Relaxed point defects in B4Si3O12 (I-43d)

Each is one defect in a periodic cell, named by the atoms that it adds and removes. Nearby atoms may have rearranged, and its site needn't be the most stable one. Unless it was free, the lattice is the bulk crystal's, which may come from another functional.

One interstitial Cu atom (B16CuO48Si12, charge +1), loosely relaxed in r2SCAN:
77
Lattice="0 0 -10.1714 0 10.1714 0 10.1714 0 0" pbc="T T T"
Si 2.52 3.86 -10.13
O 0.876 6.775 -9.946
O 9.491 9.025 -9.566
B 4.447 5.753 -9.545
B 5.703 9.515 -9.495
O 6.518 0.424 -9.293
O 3.579 4.733 -9.284
O 8.481 2.077 -9.071
O 1.686 2.996 -9.025
Si 0.102 7.701 -8.906
O 5.51 5.966 -8.718
O 4.644 9.311 -8.663
O 7.233 4.028 -8.571
O 2.915 1.064 -8.381
Cu 9.924 0.318 -8.304
B 1.871 1.904 -8.261
B 8.251 3.189 -8.28
O 9.152 6.834 -8.147
O 1.176 8.461 -7.968
Si 6.388 5.097 -7.679
Si 3.84 0.009 -7.562
O 0.857 1.598 -7.317
O 9.059 3.418 -7.206
B 8.314 7.013 -7.072
B 1.993 8.248 -6.882
O 7.299 6.143 -6.85
O 3.007 9.124 -6.653
O 4.724 0.901 -6.553
O 5.556 4.223 -6.603
Si 10.091 2.548 -6.326
O 8.523 8.075 -6.244
O 1.744 7.199 -6.067
O 6.622 9.806 -5.977
O 3.702 5.52 -5.938
B 4.507 4.434 -5.757
B 5.769 0.663 -5.706
O 9.245 1.474 -5.475
O 0.9 3.531 -5.52
Si 7.647 8.883 -5.135
Si 2.627 6.315 -5.03
O 4.25 3.568 -4.739
O 5.957 1.449 -4.612
B 0.71 4.381 -4.452
B 9.515 0.613 -4.438
O 1.59 5.384 -4.213
O 8.715 9.708 -4.232
O 6.767 7.982 -4.128
O 3.442 7.186 -3.944
Si 5.076 2.544 -3.802
O 0.425 0.846 -3.647
O 9.798 4.195 -3.649
O 8.019 6.09 -3.494
O 2.146 9.078 -3.365
B 6.995 6.958 -3.254
B 3.225 8.269 -3.147
O 3.991 1.726 -2.925
O 6.124 3.436 -2.947
Si 8.909 5.069 -2.613
Si 1.272 10.165 -2.56
O 6.208 6.804 -2.153
O 4.087 8.538 -2.127
B 3.15 1.919 -1.874
B 6.959 3.24 -1.895
O 2.105 1.058 -1.669
O 8.061 4.019 -1.719
O 9.771 5.978 -1.583
O 0.328 9.342 -1.518
Si 5.132 7.635 -1.278
O 6.694 2.241 -0.995
O 3.341 2.96 -1.014
O 8.578 0.433 -0.902
O 1.428 4.709 -0.791
B 0.634 5.81 -0.721
B 9.517 9.66 -0.656
O 4.246 6.558 -0.453
O 5.973 8.658 -0.343
Si 7.535 1.307 -0.003

One interstitial Cu atom (B16CuO48Si12, charge +3), loosely relaxed in r2SCAN:
77
Lattice="0 0 -10.1714 0 10.1714 0 10.1714 0 0" pbc="T T T"
Si 7.528 1.253 -10.115
Si 2.492 3.914 -10.128
O 0.875 6.953 -9.906
B 4.527 5.646 -9.57
O 9.345 9.107 -9.588
B 5.63 9.498 -9.509
O 6.504 0.36 -9.276
O 3.627 4.666 -9.272
O 1.6 3.069 -9.037
O 8.609 1.786 -8.899
Si 10.126 7.776 -8.913
O 5.678 5.752 -8.849
O 4.579 9.334 -8.657
O 3.014 1.244 -8.454
O 7.29 3.729 -8.49
Cu 9.946 0.324 -8.315
B 1.917 1.995 -8.303
B 8.355 2.991 -8.156
O 9.064 6.821 -8.208
O 0.806 8.777 -7.873
Si 6.437 4.894 -7.712
Si 3.834 0.125 -7.592
O 0.926 1.544 -7.359
O 9.177 3.333 -7.147
B 8.236 6.915 -7.106
O 7.342 5.932 -6.859
B 1.852 8.455 -6.942
O 5.499 4.113 -6.661
O 2.819 9.357 -6.741
O 4.724 0.95 -6.543
O 1.759 7.253 -6.354
Si 0.019 2.453 -6.256
O 8.374 8.013 -6.316
O 3.631 5.433 -6.09
O 6.583 9.827 -5.931
B 4.486 4.407 -5.801
B 5.752 0.704 -5.677
O 9.32 1.279 -5.577
O 0.965 3.398 -5.394
Si 2.591 6.346 -5.266
Si 7.578 8.827 -5.157
O 4.318 3.679 -4.662
O 5.943 1.505 -4.594
B 9.508 0.483 -4.464
B 0.734 4.391 -4.451
O 1.499 5.506 -4.43
O 8.705 9.583 -4.262
O 3.418 7.271 -4.231
O 6.708 7.887 -4.179
Si 5.078 2.583 -3.749
O 0.364 0.789 -3.632
O 9.893 4.231 -3.559
O 8.031 6.076 -3.467
O 2.076 9.014 -3.387
B 6.976 6.913 -3.266
B 3.174 8.214 -3.277
O 3.955 1.761 -2.919
O 6.111 3.387 -2.794
Si 8.969 5.115 -2.565
Si 1.233 10.112 -2.567
O 6.193 6.779 -2.163
O 4.022 8.366 -2.226
B 3.082 1.908 -1.885
B 6.993 3.284 -1.77
O 2.093 0.985 -1.683
O 8.095 4.068 -1.69
O 9.771 6.073 -1.522
O 0.266 9.312 -1.518
Si 5.084 7.579 -1.297
O 8.515 0.468 -0.978
O 3.206 2.965 -1.04
O 6.762 2.378 -0.765
O 1.467 4.876 -0.733
B 0.651 5.952 -0.672
B 9.424 9.675 -0.734
O 4.264 6.503 -0.421
O 5.856 8.679 -0.394

One interstitial Cu atom (B16CuO48Si12, charge -1), loosely relaxed in r2SCAN:
77
Lattice="0 0 -10.1714 0 10.1714 0 10.1714 0 0" pbc="T T T"
O 9.269 8.46 -9.83
O 0.834 6.349 -9.705
B 4.433 5.772 -9.528
B 5.679 9.551 -9.485
O 6.418 0.508 -9.316
O 3.657 4.675 -9.342
O 8.34 2.211 -9.199
O 1.722 2.96 -9.197
Si 10.114 7.46 -8.921
Cu 0.188 0.445 -8.823
O 5.435 6.047 -8.639
O 4.679 9.247 -8.608
O 2.984 1.052 -8.517
B 1.76 1.742 -8.519
O 7.173 4.124 -8.497
B 8.195 3.234 -8.326
O 9.08 6.63 -7.973
O 1.026 8.296 -8.037
Si 6.298 5.145 -7.609
Si 3.759 10.149 -7.621
O 9.061 3.393 -7.283
O 1.056 1.712 -7.245
B 1.84 8.208 -6.957
B 8.254 6.946 -6.945
O 2.853 9.101 -6.774
O 7.153 6.173 -6.694
O 5.427 4.242 -6.588
O 4.626 0.798 -6.519
Si 10.16 2.584 -6.408
O 8.51 8.024 -6.147
O 1.623 7.225 -6.034
O 6.595 9.769 -5.978
O 3.573 5.522 -5.891
B 5.733 0.633 -5.755
B 4.388 4.444 -5.73
O 0.831 3.688 -5.569
O 9.323 1.551 -5.482
Si 7.66 8.922 -5.101
Si 2.51 6.36 -5.004
O 5.992 1.521 -4.75
O 4.179 3.57 -4.707
B 0.613 4.446 -4.463
B 9.551 0.697 -4.44
O 8.725 9.796 -4.269
O 1.478 5.455 -4.151
O 6.796 8.076 -4.024
Si 5.101 2.539 -3.864
O 3.369 7.225 -3.945
O 9.703 4.21 -3.665
O 0.413 0.912 -3.586
O 8.042 6.18 -3.384
O 2.122 9.152 -3.384
B 7.002 7.034 -3.171
B 3.163 8.318 -3.148
O 4.096 1.639 -2.981
O 6.145 3.455 -3.032
Si 8.893 5.077 -2.561
Si 1.248 0.033 -2.488
O 6.147 6.823 -2.132
O 4.033 8.552 -2.123
B 6.956 3.196 -1.961
B 3.262 1.891 -1.926
O 2.178 1.113 -1.714
O 8 4.037 -1.704
O 9.825 5.866 -1.519
O 0.404 9.367 -1.444
Si 5.086 7.678 -1.26
O 6.714 2.121 -1.174
O 3.534 2.937 -1.092
O 1.619 4.67 -0.982
O 8.54 0.28 -0.824
B 0.701 5.63 -0.679
O 4.221 6.598 -0.419
O 5.926 8.715 -0.363
B 9.695 9.695 -0.353
Si 7.54 1.254 -0.069
Si 2.621 3.789 -0.053

One interstitial Cu atom (B16CuO48Si12, charge -3), loosely relaxed in r2SCAN:
77
Lattice="0 0 -10.1714 0 10.1714 0 10.1714 0 0" pbc="T T T"
Si 2.665 3.694 -10.059
O 9.306 8.324 -9.913
Cu 10.17 0.827 -9.612
O 0.957 6.339 -9.593
O 8.309 2.351 -9.462
B 4.494 5.741 -9.496
O 6.692 0.48 -9.424
B 5.792 9.658 -9.448
O 3.832 4.58 -9.333
O 1.792 3.028 -8.945
Si 0.019 7.497 -8.908
O 5.443 6.095 -8.569
O 2.896 0.976 -8.47
B 1.529 1.596 -8.488
B 8.19 3.21 -8.472
O 7.147 4.14 -8.508
O 4.895 9.453 -8.432
O 1.081 8.393 -8.061
O 9.172 6.675 -7.917
Si 3.772 0.051 -7.559
Si 6.33 5.148 -7.585
O 9.037 3.321 -7.389
O 1.153 1.76 -7.027
B 1.895 8.24 -6.991
B 8.293 6.98 -6.938
O 2.968 9.034 -6.754
O 7.217 6.17 -6.687
O 5.477 4.283 -6.505
O 4.543 0.869 -6.352
Si 10.145 2.626 -6.436
O 8.468 8.084 -6.157
O 1.625 7.219 -6.105
O 3.527 5.457 -5.905
O 6.556 9.841 -5.928
B 5.695 0.7 -5.665
B 4.412 4.445 -5.675
O 0.653 3.879 -5.617
O 9.254 1.715 -5.402
Si 2.485 6.356 -5.057
Si 7.651 8.993 -5.094
O 6.017 1.577 -4.661
O 4.239 3.629 -4.599
B 9.54 0.793 -4.451
B 0.513 4.56 -4.47
O 8.76 9.852 -4.324
O 1.433 5.531 -4.146
O 3.388 7.218 -4.026
O 6.812 8.135 -4.007
Si 5.126 2.566 -3.743
O 0.431 0.956 -3.611
O 9.651 4.326 -3.611
O 2.075 9.105 -3.483
O 8.145 6.378 -3.182
B 3.109 8.277 -3.202
B 7.043 7.173 -3.067
O 4.083 1.641 -2.928
O 6.135 3.457 -2.856
Si 1.196 10.142 -2.553
Si 8.929 5.175 -2.43
O 6.112 6.919 -2.109
O 3.892 8.476 -2.108
B 7.141 3.116 -1.956
B 3.233 1.791 -1.857
O 2.174 0.962 -1.726
O 8.003 4.143 -1.628
O 0.284 9.252 -1.619
O 7.233 1.872 -1.502
O 9.949 5.848 -1.399
O 8.069 9.709 -1.308
Si 5.007 7.702 -1.221
O 3.487 2.776 -0.96
O 1.733 4.639 -0.862
B 9.335 9.482 -0.674
B 0.822 5.598 -0.555
O 4.223 6.557 -0.385
Si 7.977 0.912 -0.295
O 5.726 8.769 -0.315

One interstitial Cu atom (B16CuO48Si12, charge -2, atomic moments summing to 0.6 μB), loosely relaxed in r2SCAN:
77
Lattice="0 0 -10.1714 0 10.1714 0 10.1714 0 0" pbc="T T T"
Si 2.641 3.731 -10.095
O 9.311 8.32 -9.93
Cu 0.025 0.842 -9.642
O 0.938 6.325 -9.615
B 4.458 5.764 -9.476
B 5.831 9.638 -9.48
O 6.742 0.45 -9.367
O 8.38 2.344 -9.365
O 3.742 4.627 -9.307
O 1.722 3.025 -9.006
Si 0.013 7.482 -8.918
O 7.112 4.135 -8.515
O 5.407 6.088 -8.543
O 4.839 9.46 -8.546
O 2.899 1.027 -8.437
B 1.643 1.71 -8.418
B 8.164 3.241 -8.411
O 1.074 8.406 -8.087
O 9.172 6.673 -7.924
Si 3.798 0.042 -7.581
Si 6.313 5.155 -7.569
O 8.971 3.375 -7.3
O 0.996 1.713 -7.13
B 1.895 8.241 -7.018
B 8.292 6.981 -6.94
O 2.966 9.047 -6.799
O 7.218 6.171 -6.691
O 5.488 4.269 -6.486
O 4.574 0.877 -6.41
Si 10.079 2.623 -6.397
O 8.472 8.088 -6.165
O 1.642 7.225 -6.13
O 3.543 5.466 -5.915
O 6.553 9.833 -5.927
B 5.699 0.696 -5.671
B 4.417 4.449 -5.666
O 0.714 3.794 -5.595
O 9.232 1.675 -5.383
Si 2.501 6.365 -5.069
Si 7.638 8.97 -5.092
O 5.98 1.558 -4.648
O 4.222 3.629 -4.596
B 0.55 4.531 -4.472
B 9.52 0.756 -4.423
O 8.734 9.824 -4.291
O 1.44 5.529 -4.178
O 3.393 7.226 -4.029
O 6.787 8.103 -4.022
Si 5.101 2.565 -3.736
O 0.42 0.928 -3.599
O 9.68 4.298 -3.625
O 2.146 9.151 -3.486
O 8.13 6.33 -3.252
B 3.157 8.292 -3.203
B 7.027 7.117 -3.109
O 4.044 1.65 -2.92
O 6.119 3.439 -2.845
Si 1.227 10.136 -2.556
Si 8.926 5.156 -2.469
O 6.127 6.866 -2.12
O 3.948 8.482 -2.111
B 7.108 3.127 -1.923
B 3.217 1.802 -1.84
O 2.147 0.985 -1.682
O 8.015 4.125 -1.647
O 0.35 9.206 -1.616
O 7.154 1.918 -1.371
O 9.923 5.869 -1.434
O 8.195 9.84 -1.272
Si 5.053 7.687 -1.229
O 3.488 2.78 -0.932
O 1.684 4.628 -0.897
B 9.434 9.457 -0.668
B 0.786 5.607 -0.591
O 4.233 6.576 -0.376
O 5.838 8.746 -0.346
Si 7.981 0.976 -0.229

One interstitial Cu atom (B16CuO48Si12, atomic moments summing to 0.6 μB), loosely relaxed in r2SCAN:
77
Lattice="0 0 -10.1714 0 10.1714 0 10.1714 0 0" pbc="T T T"
O 9.194 8.537 -9.804
O 0.859 6.506 -9.746
B 4.466 5.761 -9.533
B 5.673 9.548 -9.508
O 6.465 0.465 -9.299
O 3.651 4.693 -9.315
O 8.448 2.104 -9.114
O 1.7 3.032 -9.1
Cu 0.218 0.42 -8.857
Si 10.092 7.533 -8.92
O 5.519 5.984 -8.694
O 4.647 9.289 -8.642
O 3.006 1.141 -8.467
O 7.204 4.019 -8.514
B 1.876 1.905 -8.354
B 8.239 3.17 -8.284
O 9.105 6.651 -7.993
O 0.933 8.495 -8.048
Si 3.792 0.017 -7.605
Si 6.341 5.073 -7.637
O 1.002 1.652 -7.279
O 9.076 3.379 -7.227
B 8.26 6.919 -6.956
B 1.818 8.285 -7.013
O 2.825 9.171 -6.8
O 7.204 6.091 -6.72
O 5.447 4.192 -6.618
O 4.652 0.825 -6.505
Si 10.144 2.535 -6.36
O 1.654 7.206 -6.205
O 8.478 8.004 -6.161
O 3.592 5.493 -5.973
O 6.603 9.788 -5.957
B 4.416 4.428 -5.76
B 5.745 0.646 -5.712
O 9.318 1.462 -5.485
O 0.871 3.58 -5.521
Si 2.525 6.364 -5.125
Si 7.638 8.89 -5.095
O 5.974 1.506 -4.68
O 4.21 3.599 -4.698
B 0.64 4.434 -4.476
B 9.531 0.633 -4.416
O 1.471 5.491 -4.264
O 8.719 9.728 -4.234
O 3.369 7.258 -4.079
O 6.753 8.035 -4.046
Si 5.088 2.557 -3.821
O 9.747 4.225 -3.652
O 0.382 0.884 -3.556
O 8.041 6.168 -3.403
O 2.095 9.124 -3.398
B 6.986 7.003 -3.186
B 3.154 8.292 -3.212
O 4.041 1.682 -2.953
O 6.133 3.447 -2.964
Si 8.911 5.094 -2.565
Si 1.245 0.002 -2.494
O 4.011 8.491 -2.17
O 6.154 6.8 -2.127
B 3.213 1.887 -1.888
B 6.968 3.224 -1.908
O 2.157 1.061 -1.67
O 8.038 4.043 -1.699
O 9.818 5.926 -1.52
O 0.382 9.319 -1.449
Si 5.075 7.659 -1.281
O 6.723 2.188 -1.061
O 3.457 2.925 -1.035
O 8.553 0.334 -0.865
O 1.572 4.703 -0.916
B 0.69 5.713 -0.674
B 9.583 9.619 -0.484
O 4.223 6.594 -0.41
O 5.898 8.731 -0.4
Si 7.553 1.266 -0.028
Si 2.597 3.833 -0.016

One interstitial Cu atom (B16CuO48Si12, charge +2, atomic moments summing to 1 μB), loosely relaxed in r2SCAN:
77
Lattice="0 0 -10.1714 0 10.1714 0 10.1714 0 0" pbc="T T T"
Si 7.535 1.272 -10.127
Si 2.522 3.914 -10.122
O 0.888 6.937 -9.889
B 4.54 5.658 -9.565
O 9.363 9.107 -9.576
B 5.657 9.497 -9.502
O 6.512 0.379 -9.284
O 3.641 4.678 -9.253
O 1.631 3.062 -9.03
O 8.61 1.797 -8.899
Si 10.142 7.772 -8.9
O 5.692 5.774 -8.844
O 4.609 9.33 -8.642
O 7.285 3.737 -8.489
O 3.014 1.219 -8.44
Cu 9.918 0.317 -8.268
B 1.932 1.991 -8.288
B 8.351 2.998 -8.161
O 9.066 6.829 -8.197
O 0.826 8.773 -7.868
Si 6.438 4.904 -7.705
Si 3.848 0.109 -7.578
O 0.931 1.555 -7.347
O 9.18 3.339 -7.152
B 8.238 6.924 -7.091
B 1.858 8.429 -6.929
O 7.344 5.941 -6.85
O 5.508 4.118 -6.652
O 2.841 9.321 -6.74
O 4.722 0.941 -6.522
Si 0.029 2.475 -6.254
O 1.758 7.245 -6.311
O 8.378 8.02 -6.3
O 3.67 5.479 -6.069
O 6.601 9.839 -5.925
B 4.501 4.428 -5.785
B 5.763 0.711 -5.662
O 9.333 1.305 -5.561
O 0.976 3.429 -5.403
Si 2.623 6.366 -5.222
Si 7.585 8.835 -5.136
O 4.312 3.693 -4.654
O 5.96 1.518 -4.589
B 9.532 0.497 -4.456
B 0.747 4.41 -4.443
O 1.538 5.504 -4.39
O 8.733 9.594 -4.264
O 3.443 7.265 -4.168
O 6.71 7.938 -4.128
Si 5.1 2.61 -3.744
O 0.391 0.801 -3.627
O 9.887 4.25 -3.575
O 8.067 6.122 -3.474
O 2.112 9.043 -3.374
B 6.997 6.938 -3.242
B 3.207 8.233 -3.236
O 3.976 1.773 -2.928
O 6.156 3.424 -2.83
Si 8.968 5.134 -2.566
Si 1.271 10.139 -2.554
O 4.044 8.407 -2.18
O 6.229 6.768 -2.131
B 3.119 1.939 -1.886
B 7.016 3.305 -1.79
O 2.11 1.031 -1.675
O 8.121 4.085 -1.671
O 9.804 6.079 -1.532
O 0.308 9.341 -1.494
Si 5.111 7.581 -1.293
O 8.54 0.472 -0.966
O 3.262 2.994 -1.036
O 6.773 2.374 -0.801
O 1.477 4.862 -0.723
B 0.668 5.943 -0.668
B 9.452 9.683 -0.716
O 4.272 6.505 -0.423
O 5.895 8.661 -0.366
